Relaxed structures from a DFT study of Mg on C's site next to N on C's site in C (Fd-3m)

They can include metastable forms, forms that only their symmetry keeps from distorting, and reference structures, such as a clean host or a free molecule. Many lattices were held, and may come from another functional. Learned potentials proposed many of the starting structures, and made any amorphous part.

A supercell with the defect (94 C, 1 Mg and 1 N atoms, charge +1, net moment 2 μB), relaxed in r2SCAN:
96
Lattice="-7.1196 3.5598 3.5598 -7.1196 -5.3397 1.7799 0 1.7799 8.8994" pbc="T T T"
C -4.007 -2.223 1.329
C -2.233 -0.438 1.339
C -6.677 -4.889 2.229
C -4.893 -3.103 2.223
C -3.132 -1.342 2.224
C -1.343 0.444 2.228
C -4.901 0.469 2.199
C -7.565 -3.999 3.113
C -5.825 -2.192 3.074
C -7.562 -0.437 3.119
C -4.04 -0.409 3.076
C -5.785 1.349 3.109
C -2.228 1.33 3.112
N -5.057 -1.178 3.846
C -10.238 -3.12 3.999
C -6.68 -3.104 4.009
C -8.457 -1.334 4
C -3.131 0.446 4.011
C -6.694 0.478 4
C -8.463 2.237 4.012
C -4.898 2.229 4.001
C -11.123 -2.235 4.882
C -7.569 -2.225 4.892
Mg -4.003 -2.204 4.88
C -9.341 -0.448 4.883
C -5.819 -0.405 4.861
C -2.203 -0.423 4.907
C -4.004 1.341 4.893
C -7.565 1.351 4.883
C -5.786 3.117 4.894
C -8.457 -3.121 5.784
C -10.233 -1.364 5.756
C -6.671 -1.342 5.77
C -8.431 0.443 5.754
C -4.889 0.447 5.773
C -1.311 0.476 5.79
C -6.679 2.225 5.782
C -3.115 2.225 5.785
C -11.117 -0.473 6.65
C -7.557 -3.997 6.678
C -9.338 -2.236 6.669
C -5.798 -2.231 6.698
C -7.55 -0.449 6.663
C -3.992 -0.419 6.701
C -9.328 1.315 6.651
C -5.785 1.332 6.668
C -2.22 1.347 6.681
C -7.579 3.101 6.674
C -10.06 0.253 7.39
C -6.684 -3.113 7.588
C -8.423 -1.37 7.561
C -12.016 -1.343 7.565
C -4.892 -1.334 7.571
C -6.673 0.442 7.558
C -3.115 0.478 7.595
C -8.46 2.213 7.565
C -4.898 2.222 7.563
C -6.704 3.977 7.564
C -9.318 -0.478 8.436
C -7.566 1.332 8.448
C -11.124 -2.228 8.453
C -7.559 -2.233 8.464
C -12.926 -0.47 8.462
C -5.783 -0.444 8.452
C -4.007 1.349 8.465
C -0.449 1.343 8.459
C -5.789 3.107 8.453
C -10.239 -1.345 9.341
C -6.677 -1.333 9.344
C -8.457 0.445 9.333
C -4.9 0.449 9.341
C -6.681 2.224 9.339
C -8.458 -3.109 9.354
C -3.122 2.232 9.351
C -12.179 0.266 9.518
C -10.052 2.404 9.535
C -9.347 -2.224 10.237
C -5.786 -2.218 10.238
C -7.578 -0.442 10.219
C -5.791 1.34 10.22
C -7.555 3.123 10.237
C -4.006 3.115 10.233
C -11.135 -0.471 10.258
C -9.318 1.347 10.261
C -12.016 -1.36 11.147
C -8.462 -1.332 11.121
C -10.24 0.447 11.132
C -6.706 0.451 11.094
C -6.676 4.015 11.129
C -8.432 2.234 11.153
C -12.901 -0.444 12.022
C -9.345 -0.445 12.011
C -11.122 1.337 12.017
C -9.343 3.125 12.024
C -12.014 0.447 12.908
C -10.235 2.227 12.904

A supercell with the defect (94 C, 1 Mg and 1 N atoms, charge +1, net moment 2 μB), relaxed in HSE06:
96
Lattice="-7.1196 3.5598 3.5598 -7.1196 -5.3397 1.7799 0 1.7799 8.8994" pbc="T T T"
C -4.007 -2.223 1.329
C -2.233 -0.438 1.339
C -6.677 -4.889 2.229
C -4.893 -3.103 2.223
C -3.133 -1.342 2.224
C -1.342 0.444 2.228
C -4.902 0.47 2.198
C -7.565 -3.999 3.113
C -5.825 -2.189 3.074
C -7.562 -0.437 3.119
C -4.043 -0.409 3.077
C -5.786 1.349 3.109
C -2.229 1.33 3.112
N -5.062 -1.173 3.841
C -10.238 -3.12 3.999
C -6.679 -3.104 4.009
C -8.457 -1.334 4
C -3.131 0.445 4.01
C -6.695 0.479 3.999
C -8.463 2.237 4.012
C -4.898 2.229 4.001
C -11.123 -2.235 4.882
C -7.569 -2.226 4.892
Mg -4.006 -2.2 4.876
C -9.341 -0.448 4.884
C -5.818 -0.405 4.859
C -2.201 -0.422 4.906
C -4.004 1.341 4.893
C -7.565 1.351 4.883
C -5.786 3.117 4.894
C -8.457 -3.121 5.784
C -10.233 -1.363 5.756
C -6.671 -1.342 5.77
C -8.431 0.443 5.754
C -4.889 0.447 5.772
C -1.311 0.476 5.789
C -6.679 2.225 5.782
C -3.115 2.225 5.785
C -11.118 -0.475 6.648
C -9.326 1.316 6.65
C -7.557 -3.997 6.677
C -9.338 -2.236 6.669
C -5.799 -2.23 6.699
C -7.55 -0.449 6.663
C -3.993 -0.417 6.703
C -5.785 1.332 6.668
C -2.221 1.347 6.681
C -7.579 3.101 6.674
C -10.057 0.25 7.389
C -6.683 -3.113 7.588
C -8.422 -1.37 7.561
C -12.016 -1.344 7.565
C -4.892 -1.334 7.571
C -6.673 0.442 7.558
C -3.115 0.478 7.595
C -8.46 2.214 7.565
C -4.898 2.222 7.562
C -6.703 3.977 7.564
C -9.316 -0.48 8.438
C -7.566 1.331 8.448
C -11.124 -2.229 8.453
C -7.559 -2.234 8.465
C -12.927 -0.472 8.462
C -5.783 -0.444 8.452
C -4.007 1.349 8.465
C -0.449 1.343 8.459
C -5.789 3.107 8.453
C -10.238 -1.345 9.342
C -6.677 -1.333 9.344
C -8.457 0.445 9.333
C -4.9 0.449 9.341
C -6.681 2.224 9.339
C -8.458 -3.109 9.354
C -3.122 2.232 9.351
C -12.179 0.264 9.52
C -10.049 2.405 9.538
C -9.347 -2.224 10.238
C -5.786 -2.218 10.238
C -7.578 -0.443 10.219
C -5.792 1.34 10.22
C -7.555 3.123 10.237
C -4.006 3.115 10.233
C -11.134 -0.474 10.26
C -9.316 1.345 10.264
C -12.016 -1.36 11.147
C -8.461 -1.332 11.121
C -10.239 0.447 11.132
C -6.707 0.451 11.093
C -6.677 4.015 11.129
C -8.432 2.233 11.153
C -12.901 -0.444 12.022
C -9.345 -0.445 12.012
C -11.122 1.337 12.017
C -9.343 3.125 12.024
C -12.014 0.447 12.908
C -10.235 2.227 12.904

A supercell with the defect (94 C, 1 Mg and 1 N atoms, charge +1, net moment 2 μB), relaxed in PBEsol:
96
Lattice="-7.1196 3.5598 3.5598 -7.1196 -5.3397 1.7799 0 1.7799 8.8994" pbc="T T T"
C -4.007 -2.223 1.329
C -2.233 -0.438 1.339
C -6.677 -4.888 2.229
C -4.893 -3.103 2.224
C -3.132 -1.342 2.225
C -1.342 0.444 2.228
C -4.902 0.47 2.199
C -7.565 -3.999 3.113
C -5.824 -2.19 3.075
C -7.561 -0.437 3.119
C -4.041 -0.41 3.078
C -5.785 1.349 3.109
C -2.229 1.33 3.112
N -5.059 -1.176 3.844
C -10.238 -3.12 3.999
C -6.679 -3.104 4.009
C -8.457 -1.335 4
C -3.131 0.445 4.011
C -6.694 0.479 3.999
C -8.463 2.238 4.012
C -4.898 2.229 4.001
C -11.123 -2.235 4.881
C -7.569 -2.225 4.892
Mg -4.001 -2.21 4.882
C -9.341 -0.448 4.884
C -5.817 -0.406 4.86
C -2.202 -0.422 4.907
C -4.004 1.341 4.893
C -7.565 1.352 4.882
C -5.786 3.117 4.894
C -8.457 -3.121 5.783
C -10.233 -1.364 5.755
C -6.67 -1.342 5.77
C -8.43 0.443 5.753
C -4.889 0.447 5.773
C -1.31 0.477 5.79
C -6.679 2.225 5.782
C -3.115 2.225 5.785
C -11.118 -0.474 6.648
C -9.328 1.316 6.65
C -7.556 -3.996 6.677
C -9.338 -2.236 6.669
C -5.798 -2.229 6.699
C -7.55 -0.449 6.663
C -3.993 -0.417 6.702
C -5.786 1.332 6.668
C -2.221 1.347 6.681
C -7.58 3.101 6.673
C -10.055 0.248 7.384
C -6.684 -3.113 7.589
C -8.422 -1.37 7.56
C -12.017 -1.343 7.564
C -4.892 -1.333 7.571
C -6.673 0.442 7.558
C -3.115 0.479 7.595
C -8.461 2.213 7.565
C -4.899 2.223 7.562
C -6.704 3.976 7.564
C -9.318 -0.479 8.437
C -7.566 1.332 8.448
C -11.125 -2.228 8.452
C -7.559 -2.234 8.465
C -12.927 -0.471 8.461
C -5.783 -0.443 8.452
C -4.007 1.35 8.465
C -0.449 1.343 8.459
C -5.789 3.107 8.452
C -10.239 -1.344 9.341
C -6.677 -1.333 9.344
C -8.458 0.445 9.333
C -4.9 0.449 9.341
C -6.681 2.224 9.339
C -8.459 -3.109 9.354
C -3.122 2.232 9.351
C -12.185 0.261 9.523
C -10.049 2.408 9.538
C -9.347 -2.224 10.237
C -5.786 -2.218 10.238
C -7.579 -0.442 10.218
C -5.792 1.34 10.22
C -7.556 3.123 10.237
C -4.006 3.115 10.233
C -11.134 -0.472 10.259
C -9.318 1.346 10.262
C -12.017 -1.36 11.148
C -8.462 -1.332 11.121
C -10.239 0.448 11.132
C -6.707 0.451 11.093
C -6.677 4.015 11.129
C -8.431 2.234 11.153
C -12.901 -0.444 12.022
C -9.345 -0.445 12.012
C -11.122 1.338 12.017
C -9.343 3.125 12.024
C -12.014 0.448 12.908
C -10.236 2.227 12.904

A supercell with the defect (94 C, 1 Mg and 1 N atoms, charge +1, net moment 2 μB), relaxed in RPBE:
96
Lattice="-7.1196 3.5598 3.5598 -7.1196 -5.3397 1.7799 0 1.7799 8.8994" pbc="T T T"
C -4.007 -2.223 1.329
C -2.233 -0.438 1.339
C -6.677 -4.889 2.229
C -4.893 -3.103 2.224
C -3.132 -1.342 2.225
C -1.342 0.444 2.227
C -4.902 0.47 2.199
C -7.565 -3.999 3.113
C -5.825 -2.192 3.074
C -7.561 -0.437 3.119
C -4.039 -0.409 3.077
C -5.785 1.349 3.109
C -2.228 1.33 3.112
N -5.057 -1.178 3.846
C -10.238 -3.12 3.999
C -6.679 -3.104 4.009
C -8.457 -1.334 4
C -3.13 0.445 4.011
C -6.694 0.478 3.999
C -8.463 2.238 4.012
C -4.898 2.229 4.001
C -11.123 -2.235 4.881
C -7.569 -2.225 4.892
Mg -3.999 -2.211 4.884
C -9.341 -0.448 4.884
C -5.818 -0.405 4.862
C -2.203 -0.422 4.906
C -4.004 1.341 4.893
C -7.565 1.352 4.883
C -5.786 3.117 4.894
C -8.457 -3.121 5.783
C -10.233 -1.364 5.755
C -6.67 -1.342 5.77
C -8.43 0.443 5.754
C -4.889 0.447 5.773
C -1.31 0.477 5.79
C -6.679 2.225 5.782
C -3.115 2.225 5.785
C -11.119 -0.474 6.649
C -9.328 1.316 6.65
C -7.557 -3.997 6.677
C -9.339 -2.235 6.669
C -5.798 -2.229 6.698
C -7.551 -0.449 6.663
C -3.993 -0.417 6.702
C -5.786 1.332 6.668
C -2.221 1.347 6.681
C -7.58 3.101 6.673
C -10.056 0.249 7.385
C -6.684 -3.113 7.588
C -8.422 -1.37 7.56
C -12.017 -1.343 7.564
C -4.892 -1.333 7.571
C -6.673 0.442 7.558
C -3.115 0.479 7.595
C -8.461 2.214 7.565
C -4.899 2.223 7.562
C -6.704 3.976 7.564
C -9.318 -0.479 8.437
C -7.567 1.332 8.448
C -11.125 -2.228 8.452
C -7.559 -2.233 8.465
C -12.927 -0.471 8.461
C -5.783 -0.443 8.452
C -4.007 1.35 8.465
C -0.449 1.343 8.459
C -5.79 3.107 8.452
C -10.239 -1.344 9.341
C -6.677 -1.333 9.344
C -8.458 0.445 9.333
C -4.9 0.449 9.341
C -6.681 2.224 9.339
C -8.459 -3.109 9.354
C -3.122 2.232 9.351
C -12.184 0.263 9.522
C -10.05 2.407 9.537
C -9.347 -2.224 10.237
C -5.786 -2.218 10.238
C -7.579 -0.443 10.219
C -5.792 1.34 10.221
C -7.556 3.123 10.237
C -4.006 3.115 10.233
C -11.134 -0.472 10.259
C -9.318 1.346 10.262
C -12.017 -1.36 11.148
C -8.462 -1.332 11.121
C -10.239 0.448 11.131
C -6.707 0.451 11.093
C -6.677 4.015 11.129
C -8.432 2.234 11.153
C -12.901 -0.444 12.022
C -9.345 -0.445 12.012
C -11.122 1.338 12.017
C -9.343 3.125 12.024
C -12.015 0.448 12.907
C -10.236 2.227 12.904

A supercell with the defect (214 C, 1 Mg and 1 N atoms, charge +1, net moment 2 μB), relaxed in r2SCAN:
216
Lattice="0 0 10.6793 0 -10.6793 0 10.6793 0 0" pbc="T T T"
C 4.009 -10.235 0.449
C 5.785 -8.455 0.445
C 4.011 -6.671 0.448
C 7.566 -6.676 0.441
C 2.229 -4.889 0.449
C 5.785 -4.895 0.445
C 9.345 -4.895 0.445
C 0.446 -3.119 0.449
C 4.005 -3.115 0.446
C 7.56 -3.121 0.448
C 2.225 -1.336 0.445
C 5.779 -1.339 0.449
C 0.445 -10.235 0.457
C 7.535 -10.238 0.474
C 2.259 -8.452 0.479
C 9.347 -8.457 0.453
C 0.449 -6.645 0.474
C 9.342 -1.369 0.479
C 6.662 -9.345 1.347
C 10.235 -9.345 1.341
C 1.341 -7.559 1.347
C 4.897 -7.562 1.336
C 8.454 -7.564 1.335
C 3.117 -5.783 1.337
C 6.674 -5.784 1.333
C 10.235 -5.772 1.347
C 1.337 -4.004 1.338
C 4.894 -4.004 1.335
C 8.452 -4.007 1.336
C 3.115 -2.225 1.336
C 6.673 -2.227 1.337
C 8.449 -0.451 1.347
C 1.336 -0.447 1.339
C 4.894 -0.447 1.338
C 3.13 -9.344 1.351
C 10.234 -2.241 1.351
C 2.229 -10.235 2.229
C 5.779 -10.235 2.23
C 9.343 -10.236 2.229
C 0.447 -8.453 2.229
C 4.012 -8.454 2.232
C 7.561 -8.453 2.225
C 2.228 -6.67 2.231
C 5.784 -6.673 2.223
C 9.343 -6.671 2.225
C 0.445 -4.889 2.23
C 4.005 -4.893 2.225
C 7.563 -4.895 2.223
C 2.226 -3.115 2.225
C 5.783 -3.115 2.225
C 9.344 -3.122 2.232
C 0.446 -1.339 2.229
C 4.005 -1.336 2.225
C 7.56 -1.338 2.231
C 1.336 -9.344 3.116
C 4.894 -9.344 3.115
C 8.452 -9.344 3.113
C 3.115 -7.562 3.118
C 6.67 -7.561 3.111
C 10.233 -7.562 3.113
C 1.336 -5.782 3.116
C 4.893 -5.783 3.114
C 8.451 -5.781 3.111
C 3.115 -4.004 3.115
C 6.673 -4.003 3.114
C 10.234 -4.004 3.115
C 1.337 -2.228 3.114
C 4.894 -2.225 3.115
C 8.452 -2.226 3.118
C 3.117 -0.447 3.114
C 6.672 -0.446 3.116
C 10.234 -0.446 3.116
C 0.447 -10.236 4.001
C 4.01 -10.235 3.999
C 7.56 -10.232 4.002
C 2.225 -8.455 4.005
C 5.777 -8.452 3.997
C 9.34 -8.451 3.998
C 0.443 -6.671 4.002
C 4.003 -6.673 4.004
C 7.558 -6.668 3.996
C 2.225 -4.895 4.005
C 5.782 -4.892 4.002
C 9.342 -4.887 3.997
C 0.445 -3.121 3.999
C 4.005 -3.115 4.003
C 7.562 -3.113 4.004
C 2.229 -1.339 3.999
C 5.785 -1.335 4.005
C 9.345 -1.335 4.005
C 3.127 -9.345 4.882
C 6.658 -9.341 4.878
C 10.232 -9.343 4.887
C 1.33 -7.562 4.896
C 4.89 -7.561 4.891
C 8.445 -7.555 4.876
C 3.112 -5.784 4.894
C 6.67 -5.78 4.89
C 10.231 -5.768 4.878
C 1.336 -4.006 4.892
C 4.893 -4.003 4.893
C 8.451 -4.001 4.891
C 3.117 -2.227 4.893
C 6.674 -2.223 4.894
C 10.234 -2.237 4.882
C 1.34 -0.451 4.883
C 4.896 -0.446 4.892
C 8.451 -0.44 4.896
C 7.529 -8.446 5.749
C 9.336 -6.639 5.749
C 2.254 -10.239 5.755
C 5.782 -10.232 5.78
C 9.349 -10.221 5.782
C 0.431 -8.46 5.782
C 4.006 -8.453 5.781
C 2.221 -6.676 5.786
C 5.776 -6.668 5.778
C 0.443 -4.892 5.78
C 4.002 -4.894 5.782
C 7.558 -4.886 5.778
C 2.228 -3.121 5.78
C 5.784 -3.113 5.782
C 9.343 -3.116 5.781
C 0.449 -1.365 5.755
C 4.011 -1.338 5.78
C 7.566 -1.332 5.786
C 8.41 -9.307 6.63
C 10.197 -7.52 6.63
C 1.36 -9.357 6.653
C 4.893 -9.343 6.672
C 3.115 -7.564 6.674
C 6.656 -7.555 6.665
C 1.33 -5.786 6.672
C 4.89 -5.781 6.671
C 8.444 -5.766 6.665
C 3.115 -4.007 6.672
C 6.67 -4.001 6.671
C 10.233 -4.003 6.672
C 1.341 -2.238 6.67
C 4.897 -2.226 6.672
C 8.454 -2.225 6.674
C 3.127 -0.451 6.67
C 10.247 -0.47 6.653
C 6.676 -0.44 6.672
C 0.63 -10.42 7.397
N 9.176 -8.286 7.397
C 4.009 -10.236 7.562
C 7.562 -10.221 7.569
C 2.234 -8.457 7.567
C 5.778 -8.451 7.56
C 0.431 -6.672 7.569
C 4.006 -6.671 7.563
C 7.529 -6.639 7.557
C 2.225 -4.895 7.564
C 5.777 -4.887 7.562
C 9.34 -4.888 7.56
C 0.447 -3.119 7.562
C 4.011 -3.122 7.564
C 7.561 -3.116 7.563
C 2.259 -1.369 7.562
C 5.785 -1.335 7.564
C 9.347 -1.344 7.567
Mg 10.216 -9.323 8.433
C 8.41 -7.52 8.418
C 1.367 -0.478 8.445
C 3.121 -9.345 8.455
C 6.667 -9.343 8.453
C 4.893 -7.562 8.454
C 1.36 -7.543 8.467
C 3.127 -5.772 8.454
C 6.657 -5.768 8.451
C 10.232 -5.777 8.453
C 1.336 -4.006 8.454
C 4.894 -4.004 8.453
C 8.452 -4.003 8.454
C 3.13 -2.241 8.454
C 6.662 -2.237 8.454
C 10.235 -2.231 8.455
C 8.433 -0.47 8.467
C 4.896 -0.446 8.454
C 2.237 -10.235 9.345
C 5.781 -10.236 9.346
C 4.009 -8.453 9.346
C 7.562 -8.46 9.331
C 5.782 -6.67 9.342
C 9.349 -6.672 9.331
C 2.255 -6.645 9.349
C 0.447 -4.891 9.346
C 4.011 -4.889 9.345
C 7.56 -4.892 9.342
C 2.229 -3.119 9.345
C 5.779 -3.121 9.345
C 9.342 -3.119 9.346
C 7.535 -1.365 9.349
C 0.445 -1.347 9.345
C 4.009 -1.339 9.345
C 9.179 -10.418 9.526
C 0.63 -8.288 9.528
C 4.896 -9.344 10.236
C 3.127 -7.56 10.241
C 6.676 -7.562 10.23
C 1.34 -5.773 10.24
C 4.896 -5.782 10.236
C 8.452 -5.786 10.23
C 3.117 -4.004 10.237
C 6.672 -4.006 10.236
C 10.234 -4.006 10.236
C 1.337 -2.229 10.236
C 4.894 -2.227 10.237
C 8.449 -2.237 10.241
C 6.663 -0.45 10.24
C 3.118 -0.447 10.236
C 8.433 -9.358 10.259
C 1.368 -9.334 10.267
C 10.248 -7.543 10.259
C 10.224 -0.478 10.267
